Relaxed structures: amorphous Zr36Hf26Nb23Sr15 oxide

A learned potential made each cell by melting and quenching, and DFT then relaxed it at 0 K.

A cell of the glass, with its volume free (Hf9Nb8O67Sr5Zr12), relaxed in r2SCAN+rVV10:
101
Lattice="10.9405 0 0 0 10.9405 0 0 0 10.9405" pbc="T T T"
O 1.237 9.064 0.042
Hf 4.984 5.51 0.081
O 1.186 0.622 0.196
O 5.265 3.532 0.435
Hf 7.648 7.104 0.633
O 7.092 9.143 0.637
Zr 4.991 9.438 0.62
O 3.617 0.039 0.729
Zr 10.292 1.315 0.722
O 9.593 8.044 0.687
O 8.734 10.915 0.771
Sr 1.43 4.089 0.928
Zr 6.95 2.619 0.958
O 8.846 3.386 0.958
O 5.948 0.841 1.206
O 3.398 5.561 1.37
O 0.839 6.485 1.365
O 3.376 8.651 1.571
O 5.973 6.533 1.71
Hf 1.792 10.157 1.697
O 3.162 2.488 2.089
O 8.517 6.105 2.203
O 10.749 2.798 2.305
Zr 2.582 7.066 2.429
Nb 7.583 10.359 2.388
O 0.139 0.239 2.485
Nb 4.266 1.086 2.453
O 5.614 9.728 2.59
O 8.108 1.341 2.713
Nb 9.175 4.138 2.696
O 7.126 3.881 2.814
O 1.009 8.518 2.801
Hf 10.227 7.412 2.859
O 8.724 9.037 2.895
O 10.566 5.28 3.255
O 3.059 10.892 3.34
Hf 6.61 5.8 3.523
O 5.326 1.851 3.829
Hf 10.679 1.561 3.965
O 2.237 5.948 4.19
O 3.828 8.035 4.207
O 6.671 7.706 4.278
O 6.976 10.718 4.317
O 9.182 3.084 4.364
Sr 3.177 3.634 4.36
Zr 7.359 1.794 4.666
Zr 5.443 9.294 4.682
O 5.112 5.261 4.75
O 8.084 5.629 4.84
O 1.322 2.046 4.93
O 10.098 7.486 4.863
O 9.365 0.659 5.163
Nb 2.684 7.213 5.57
O 1.63 8.729 5.622
Sr 10.29 4.889 5.777
Zr 7.955 7.463 5.922
O 6.471 3.347 5.993
Sr 2.325 0.11 6.145
O 4.671 10.512 6.182
O 6.478 8.901 6.52
O 9.063 9.111 6.483
Nb 5.499 4.842 6.634
O 7.397 1.129 6.741
O 3.593 4.419 6.714
O 1.285 6.475 6.782
Zr 10.87 8.227 6.796
O 3.996 7.132 6.954
Zr 9.288 0.104 7.117
O 6.728 6.185 7.218
O 0.267 10.272 7.248
O 9.405 6.648 7.266
O 0.799 4.015 7.496
O 10.104 1.927 7.568
Nb 5.926 10.437 7.722
O 8.38 3.923 7.946
Nb 7.047 2.602 8.136
O 5.392 1.22 8.249
Zr 2.374 5.129 8.228
O 5.655 3.816 8.363
O 2.506 9.291 8.418
O 1.83 1.149 8.502
Nb 0.542 2.554 8.635
O 7.744 10.34 8.561
Zr 8.397 5.784 8.832
Zr 3.779 7.834 8.898
O 10.527 8.605 9.038
O 4.191 5.708 9.166
O 5.058 9.633 9.179
Hf 1.007 10.278 9.338
O 1.949 6.808 9.411
O 10.065 0.166 9.618
O 2.235 3.666 9.585
O 7.972 7.704 9.6
O 7.37 2.17 9.916
O 10.054 5.723 9.921
Sr 3.87 1.905 9.966
Hf 8.796 9.532 10.121
O 10.772 2.816 10.327
O 7.042 5.5 10.479
Hf 0.272 7.248 10.505
O 4.854 7.628 10.628

A cell of the glass, with its volume free (Hf9Nb8O67Sr5Zr12), relaxed in r2SCAN+rVV10:
101
Lattice="11.0839 0 0 0 11.0839 0 0 0 11.0839" pbc="T T T"
Zr 9.005 4.221 0.003
Hf 9.56 9.057 0.044
Zr 5.102 4.815 0.185
O 7.699 10.173 0.586
Sr 1.754 10.648 0.612
O 9.951 0.17 0.706
Nb 2.01 4.562 0.774
Nb 8.14 0.999 0.861
O 3.635 3.386 1.101
O 3.642 5.85 1.28
Hf 5.245 10.571 1.309
O 7.949 2.883 1.448
O 3.733 0.756 1.582
O 1.191 3.05 1.649
O 8.477 7.491 1.622
O 9.713 4.918 1.67
O 10.847 9.004 1.736
O 3.743 9.209 1.747
Zr 10.496 6.773 1.884
O 1.213 5.862 2.015
O 5.932 4.44 2.08
O 6.526 0.958 2.258
Zr 2.832 2.238 2.644
O 8.914 0.859 2.943
O 5.668 7.001 2.872
O 1.016 0.636 3.028
O 6.111 9.524 2.959
Zr 10.432 10.518 3.031
Nb 6.777 2.977 3.067
Nb 7.396 7.786 3.126
Sr 10.246 3.034 3.272
Zr 4.442 5.199 3.328
O 2.67 4.277 3.552
Zr 4.214 8.49 3.594
O 8.586 9.382 3.567
O 4.875 3 3.76
O 7.992 4.007 3.868
O 3.191 6.802 3.89
O 10.809 6.921 3.859
Hf 7.294 10.954 4.092
Hf 1.377 5.83 4.251
O 3.036 1.434 4.515
O 7.999 6.884 4.554
O 6.864 1.841 4.798
O 3.138 9.558 4.846
O 0.007 10.025 4.803
O 0.474 4.171 4.974
O 5.541 10.85 5.137
O 5.338 5.488 5.245
Zr 1.773 10.996 5.251
O 5.484 8.167 5.41
Zr 4.799 1.686 5.48
O 9.556 2.432 5.757
Sr 9.607 8.386 5.752
O 8.267 10.652 5.835
O 1.569 6.836 5.997
Sr 8.093 4.515 6.218
O 1.217 1.27 6.638
Zr 0.209 3.138 6.705
Nb 5.203 6.649 6.682
Zr 4.915 9.717 6.75
O 3.646 0.27 6.773
Zr 8.569 1.168 7.01
O 4.816 2.87 7.072
O 1.511 9.836 7.13
O 3.737 8.04 7.298
Nb 1.661 7.972 7.447
O 3.962 5.465 7.533
O 10.571 4.745 7.632
O 6.793 6.061 7.574
O 7.408 2.573 7.775
O 10.815 7.643 7.771
O 1.913 3.476 7.876
O 6.022 0.091 7.95
O 10.249 1.742 8.099
O 6.17 8.599 8.067
Hf 2.36 0.482 8.388
Nb 3.571 3.865 8.46
Hf 5.834 1.933 8.87
O 8.609 11.038 8.873
O 3.752 1.816 9.098
Hf 10.99 6.082 9.12
O 1.81 6.976 9.061
Hf 6.864 9.955 9.425
O 5.405 3.768 9.54
O 9.029 5.563 9.5
Hf 7.218 6.544 9.5
O 2.73 10.069 9.544
Nb 10.316 0.752 9.711
O 1.034 1.183 9.872
O 8.098 8.313 9.868
O 10.79 9.961 9.855
O 3.091 4.708 10.133
O 5.384 6.569 10.217
Sr 3.557 7.938 10.539
O 6.641 1.097 10.582
O 9.21 2.17 10.605
O 0.468 4.712 10.625
O 5.291 9.743 10.619
O 10.551 7.301 10.889
O 7.205 5.057 10.99

A cell of the glass, with its volume free (Hf9Nb8O69Sr5Zr13), relaxed in r2SCAN+rVV10:
104
Lattice="11.198 0 0 0 11.198 0 0 0 11.198" pbc="T T T"
O 5.835 1.981 0
O 1.484 10.204 0.027
O 3.165 2.48 0.125
O 6.975 9.415 0.184
O 2.543 5.593 0.418
O 8.844 3.499 0.478
Zr 6.295 0.107 0.704
O 9.861 5.894 0.788
Nb 0.843 8.752 1.073
O 10.246 9.254 1.079
O 0.259 3.543 1.197
O 2.996 8.494 1.209
O 4.332 10.878 1.164
Hf 2.313 3.706 1.303
Sr 8.138 7.755 1.37
O 10.296 0.666 1.842
Nb 9.085 4.614 2.037
O 5.209 7.059 1.992
Sr 5.949 3.32 2.058
Zr 3.138 6.676 2.123
O 7.463 5.281 2.223
O 1.072 7.068 2.218
O 3.801 4.615 2.377
O 6.853 0.818 2.564
O 1.112 9.645 2.729
Zr 10.962 2.264 2.823
O 1.836 2.847 3.223
O 9.001 2.989 3.189
Zr 10.465 10.367 3.197
O 6.018 9.434 3.253
Sr 3.35 10.347 3.333
O 10.479 5.239 3.412
O 8.484 9.658 3.354
O 10.367 8.08 3.603
Nb 5.636 7.655 3.664
O 0.599 0.597 3.944
O 4.552 2.552 3.93
Nb 0.383 6.595 4.037
O 3.681 7.877 4.003
O 2.151 5.72 4.054
O 7.439 7.085 4.097
Nb 7.224 11.009 4.086
O 5.396 5.576 4.31
Zr 3.757 4.38 4.505
O 9.107 0.414 4.71
O 10.875 2.713 4.906
Zr 8.91 8.082 5.091
O 5.454 10.885 5.143
O 7.013 1.591 5.179
Hf 1.566 1.916 5.158
O 2.987 0.491 5.437
Zr 8.906 2.571 5.392
O 1.429 7.97 5.431
Zr 4.951 1.666 5.695
O 10.473 6.706 5.715
O 7.591 9.616 5.769
O 5.463 7.763 5.862
O 2.992 3.17 6.044
O 8.21 4.399 6.012
Hf 6.605 5.689 5.968
Hf 3.265 7.549 6.083
O 10.172 9.468 6.071
O 5.454 3.748 6.207
O 3.673 5.62 6.399
O 8.09 6.932 6.653
Hf 5.754 9.628 6.783
Hf 8.911 10.899 6.895
O 3.72 9.383 6.969
O 1.148 1.395 7.13
O 11.094 4.254 7.093
O 9.148 1.667 7.189
Zr 0.307 8.302 7.211
Zr 9.594 5.609 7.379
Hf 2.604 11.122 7.495
O 4.431 1.034 7.595
O 6.991 11.015 7.724
Nb 4.255 4.186 7.76
O 5.937 5.701 7.873
O 2.089 7.184 7.906
O 1.107 9.905 7.979
Zr 0.862 3.073 8.277
O 10.457 7.097 8.365
O 6.246 8.529 8.515
O 2.92 3.123 8.664
O 9.256 10.074 8.697
O 5.463 3.193 8.823
O 9.057 4.707 9.118
O 3.902 5.556 9.206
Nb 5.467 6.934 9.348
Sr 7.772 2.618 9.434
O 2.876 0.231 9.485
O 0.974 4.932 9.547
Hf 7.396 10.071 9.516
O 10.839 2.547 9.727
Nb 2.132 6.444 9.703
Hf 4.33 1.709 9.784
O 3.883 7.963 9.96
O 5.323 10.91 9.966
Sr 10.544 0.166 10.569
O 7.98 0.469 10.563
Zr 10.355 4.465 10.599
O 1.052 7.609 10.596
O 6.544 6.543 10.659
Zr 3.505 9.873 10.844

A cell of the glass, with its volume free (Hf9Nb8O67Sr5Zr12), relaxed in r2SCAN+rVV10:
101
Lattice="10.9521 0 0 0 10.9521 0 0 0 10.9521" pbc="T T T"
O 8.504 5.201 0.253
O 8.105 8.709 0.436
O 10.847 1.961 0.488
Sr 1.413 8.802 0.63
O 2.811 1.166 0.688
O 2.08 3.875 0.842
Hf 6.177 5.41 0.752
O 4.996 7.28 0.89
Nb 4.282 0.083 0.966
O 8.112 0.494 0.975
O 5.831 3.34 0.994
Zr 9.904 3.629 1.097
Hf 3.009 5.669 1.088
Nb 9.1 6.808 1.256
O 10.79 5.539 1.488
Nb 9.402 10.136 1.528
Nb 6.91 1.896 1.614
O 5.863 9.588 1.614
O 7.326 6.724 1.865
O 2.726 7.406 2.128
O 10.192 8.392 2.075
O 8.131 3.395 2.225
O 5.274 1.115 2.427
O 4.714 5.225 2.445
O 3.368 10.009 2.354
O 10.587 0.139 2.571
Hf 4.439 8.347 2.606
Sr 3.216 2.644 2.731
O 10.611 3.393 3.06
O 2.272 4.931 3.328
O 9.396 6.355 3.259
O 7.583 1.454 3.496
O 8.425 9.725 3.497
Zr 0.278 5.346 3.582
O 2.109 1.094 4.037
Zr 8.871 3.035 4.156
Zr 9.504 8.15 4.242
O 5.565 9.423 4.284
Hf 3.995 5.317 4.384
O 4.411 7.313 4.354
Zr 0.355 0.471 4.46
O 0.69 7.059 4.586
Hf 7.018 10.743 4.558
O 7.642 7.282 4.842
O 4.503 3.45 4.947
O 0.053 9.5 4.978
O 9.874 1.676 5.233
O 7.44 4.024 5.16
O 10.035 4.63 5.302
Sr 3.664 10.921 5.518
Nb 5.924 7.757 5.641
O 6.092 1.213 5.862
O 5.392 5.866 6.021
O 2.603 5.304 6.059
Zr 8.494 5.756 6.247
O 9.717 7.48 6.264
Zr 0.781 8.004 6.349
O 7.4 9.94 6.33
Zr 5.93 3.283 6.364
O 1.351 0.752 6.5
O 4.904 8.718 6.791
Sr 0.181 2.974 7.004
O 2.344 9.26 6.961
O 7.1 7.161 7.314
O 7.299 4.58 7.516
Zr 6.463 0.179 7.828
Nb 2.88 5.439 7.849
O 10.746 9.454 7.757
O 4.42 0.013 7.929
O 4.526 4.312 7.915
O 1.229 6.717 7.905
Nb 1.131 10.643 8.056
O 6.16 2.205 8.234
O 9.564 5.56 8.161
O 9.194 2.486 8.319
Zr 5.885 5.946 8.412
O 3.997 6.937 8.465
Hf 3.926 9.171 8.574
O 1.713 4.244 8.716
Sr 8.686 8.513 8.657
O 0.499 1.263 9.01
O 8.146 10.934 8.951
O 6.108 9.267 9.126
Hf 8.507 4.098 9.216
O 3.297 2.305 9.41
O 2.146 9.833 9.421
Hf 0.28 5.935 9.577
O 6.555 4.458 9.775
Zr 9.431 1.138 9.919
Zr 5.071 2.922 9.869
O 10.612 4.072 10.086
O 6.655 6.869 10.089
Hf 1.59 2.613 10.373
O 10.099 7.286 10.468
O 4.368 4.998 10.648
O 1.912 6.532 10.573
O 4.245 9.522 10.669
O 8.332 2.65 10.775
O 5.669 1.103 10.868
Nb 6.211 8.6 10.949
O 10.295 10.277 10.851

A cell of the glass, with its volume free (Hf8Nb8O65Sr5Zr12), relaxed in r2SCAN+rVV10:
98
Lattice="10.9145 0 0 0 10.9145 0 0 0 10.9145" pbc="T T T"
Zr 2.817 0.883 0.591
O 7.338 2.264 0.664
O 2.889 7.201 0.737
Nb 5.339 2.953 0.807
Hf 0.61 3.317 0.839
O 3.886 4.158 0.946
Sr 9.953 6.231 0.94
Zr 10.269 9.864 0.928
Zr 7.139 8.688 0.977
O 7.336 6.674 1.216
Hf 4.011 8.721 1.521
O 0.439 8.318 1.623
O 9.758 3.728 1.711
O 4.55 1.584 1.837
O 1.19 4.935 1.907
O 1.699 2.023 1.962
Zr 3.001 5.655 1.977
O 6.338 4.096 2.062
O 8.555 9.65 2.137
O 5.744 9.395 2.286
Hf 8.103 3.052 2.426
O 2.651 10.478 2.352
O 4.901 6.639 2.573
O 10.848 10.833 2.668
Zr 6.849 5.963 3.091
O 8.048 1.321 3.243
O 8.984 6.457 3.204
Hf 1.21 9.037 3.354
O 3.192 8.339 3.455
Sr 5.618 0.393 3.799
Zr 9.105 10.641 3.833
Zr 2.04 1.126 3.873
O 7.801 4.27 4.108
O 3.027 5.563 4.129
O 3.423 2.691 4.167
O 1.011 7.201 4.226
O 10.147 8.94 4.481
Hf 4.498 7.285 4.594
O 6.541 7.361 4.58
O 5.465 4.969 4.747
Nb 9.958 6.926 4.711
O 0.717 2.347 4.921
O 1.232 10.439 4.858
O 7.475 10.223 5.1
O 3.589 0.326 5.202
Nb 3.701 4.112 5.248
O 6.635 1.887 5.555
O 10.675 5.407 5.599
O 9.728 0.652 5.675
O 5.089 9.016 5.733
Nb 6.87 3.813 5.797
O 8.601 7.186 5.937
Hf 1.631 6.353 6.046
O 8.829 3.081 6.244
O 3.536 6.865 6.268
Hf 7.166 8.585 6.346
Nb 10.56 2.345 6.434
O 2.273 4.351 6.47
O 4.917 3.432 6.614
O 0.269 7.795 6.628
Zr 0.088 9.812 6.57
Nb 3.829 10.133 6.73
Hf 7.838 0.789 6.769
O 8.936 9.63 7.007
O 2.149 9.579 7.147
O 7.099 4.951 7.177
O 0.735 1.016 7.522
Sr 9.378 5.762 7.754
O 6.742 10.293 7.79
O 0.132 3.602 7.855
O 4.305 0.6 7.97
O 9.282 1.397 8.218
O 6.876 2.086 8.202
O 1.516 6.189 8.196
O 7.558 7.804 8.318
O 4.372 8.908 8.326
Zr 4.905 2.543 8.506
Nb 1.668 4.4 8.687
O 10.789 9.802 8.708
O 3.438 3.933 8.896
Zr 8.612 9.486 9.047
Nb 0.09 0.916 9.417
Sr 2.08 8.396 9.376
Sr 6.316 6.109 9.642
Zr 5.237 10.147 9.552
Zr 8.169 2.781 9.74
O 8.497 4.68 9.759
O 5.903 3.67 9.955
O 1.671 2.111 10.133
O 4.583 1.471 10.314
O 0.821 4.778 10.306
O 9.421 0.097 10.385
O 10.152 2.421 10.4
O 7.079 10.104 10.369
O 9.125 8.357 10.736
O 5.385 8.259 10.844
O 3.561 9.991 10.845
O 1.031 10.729 10.823

A cell of the glass, with its volume free (Hf9Nb8O67Sr5Zr12), relaxed in r2SCAN+rVV10:
101
Lattice="11.1802 0 0 0 11.1802 0 0 0 11.1802" pbc="T T T"
O 7.922 2.71 0.322
O 1.799 2.898 0.444
O 9.098 4.803 0.41
O 2.008 7.161 0.368
Nb 6.573 7.514 0.622
Sr 0.418 9.384 0.747
O 4.668 7.467 0.897
Zr 7.671 10.512 0.89
O 4.487 1.397 0.995
O 0.366 5.194 0.969
O 5.866 3.429 1.548
O 3.318 5.205 1.623
O 2.052 0.604 1.709
O 10.208 7.257 1.735
O 10.395 1.607 1.915
Zr 7.951 4.016 1.929
O 6.765 5.77 1.857
Nb 3.007 7.353 2.009
O 7.431 8.534 2.033
O 9.471 10.077 2.047
Nb 0.91 2.248 2.062
O 2.704 9.163 2.17
O 7.002 0.383 2.405
Zr 4.965 5.024 2.745
Zr 5.432 1.579 2.793
Zr 11.07 5.629 2.859
O 0.846 3.718 3.219
O 9.286 4.749 3.295
O 1.633 6.742 3.306
Zr 9.103 8.259 3.28
O 4.381 6.903 3.404
O 0.501 9.764 3.438
Zr 10.279 0.021 3.548
Hf 2.319 10.71 3.461
O 7.343 2.71 3.561
O 4.373 3.284 3.609
O 4.353 11.11 3.557
O 0.962 1.116 3.814
O 10.488 6.997 4.441
O 7.791 7.595 4.714
O 9.186 9.822 4.667
O 5.67 1.496 4.919
O 9.563 1.462 4.949
O 5.53 5.262 4.912
Nb 7.717 1.7 5.214
O 2.976 8.036 5.324
Hf 1.148 7.287 5.383
Sr 0.78 2.785 5.523
Hf 4.751 7.237 5.458
O 5.706 9.035 5.452
O 2.759 10.89 5.46
Zr 5.078 3.394 5.572
Hf 4.833 10.884 5.606
Sr 8.548 5.466 5.714
O 3.198 2.602 5.917
O 1.511 5.314 5.895
Zr 7.757 9.113 6.083
O 7.206 11.168 6.06
O 7.296 3.107 6.284
O 0.768 9.236 6.299
O 10.422 4.262 6.973
O 9.158 7.907 7.231
O 4.719 0.972 7.261
O 4.388 6.642 7.324
Nb 2.228 10.16 7.272
O 0.589 6.971 7.41
O 3.997 9.674 7.403
O 4.704 3.744 7.549
O 7.021 5.915 7.591
Nb 0.699 5.038 7.699
Nb 3.368 2.248 7.809
O 2.038 0.779 7.951
O 1.822 3.495 8.033
O 7.03 8.919 8.002
Zr 10.849 8.675 8.092
O 10.357 10.726 8.111
Hf 5.285 5.372 8.598
Hf 7.829 7.232 8.813
O 1.619 9.192 8.766
Sr 5.69 10.6 9.007
O 9.234 5.619 9.179
O 9.772 2.364 9.273
Nb 10.368 0.613 9.626
O 6.552 3.861 9.589
O 4.093 2.124 9.697
O 0.673 5.454 9.653
Sr 3.571 7.971 9.711
O 3.64 5.343 9.834
Hf 8.552 3.831 9.899
O 6.022 6.854 9.865
O 10.554 8.15 9.992
O 3.592 10.386 10.364
O 0.801 0.41 10.513
O 6.707 0.665 10.69
O 9.258 10.871 10.726
Hf 5.885 2.396 10.94
Hf 10.276 6.346 10.914
O 8.274 7.232 10.894
Zr 2.901 0.848 10.956
O 6.441 9.26 11.016
Zr 2.158 4.923 11.098
